Crystal record: Sc4CuRuAg4 (Cmmm)

Sc4CuRuAg4 was built from Sc2RuZn2 (I4/mmm; itself a constructed crystal) by replacing Zn by Ag, then replacing 50% of the Ru by Cu in an ordered pattern.

The geometry is from PBEsol (420 eV cutoff) under symmetry constraints. Values from the hybrid HSE06, the machine-learned potential PET-OMat-S and r2SCAN follow a separate relaxation.

Computing times, on virtual CPUs of a shared AMD EPYC server
Method | k-points | One run
PBEsol | 7×7×7 | 58 s on 1 CPU
r2SCAN | 7×7×7 | 60 s on 1 CPU
HSE06 | 7×7×7 | 47 s on 12 CPUs
PET-OMat-S | n/a | under 1 s on 1 CPU
One run is the wall time to compute the 10-atom cell from scratch, at fixed geometry with those k-points, plus any analysis of its bands, orbitals and charges, which differs between methods.

HSE06 tends to make a metal's bands too wide and its moments too large, so a GGA is often nearer to measurement. The density of states is a broadened average over interpolated bands, and can be 20% or more from the value at the Fermi level itself.

The crystal is orthorhombic, Cmmm (No. 65), with a = 4.720 Å, b = 15.542 Å, c = 4.720 Å. Its sites are Sc 4i (0, 0.4027, 0), 4j (0, 0.0972, 1/2); Ag 4i (0, 0.2008, 0), 4j (0, 0.2990, 1/2); Cu 2a (0, 0, 0); Ru 2c (0, 1/2, 1/2).

Formation energy (eV/atom): PBEsol gives −0.349, HSE06 gives −0.377, PET-OMat-S gives −0.340, r2SCAN gives −0.354
Volume per atom (Å³): PBEsol gives 17.31, HSE06 gives 18.03, PET-OMat-S gives 18.22, r2SCAN gives 17.81
Bulk modulus (GPa): PBEsol gives 113, HSE06 gives 101, PET-OMat-S gives 93, r2SCAN gives 107
Density of states within 0.4 eV of E_F (states/eV per atom): PBEsol gives 0.56, HSE06 gives 0.47, r2SCAN gives 0.54
Shear modulus (GPa): PBEsol gives 39, HSE06 gives 37, PET-OMat-S gives 34, r2SCAN gives 37
Debye temperature from elasticity (K): PBEsol gives 294, HSE06 gives 291, PET-OMat-S gives 278, r2SCAN gives 292

It has no band gap in PBEsol. It has none in HSE06 either.

At 0 K, PBEsol finds no imaginary vibration at the zone centre.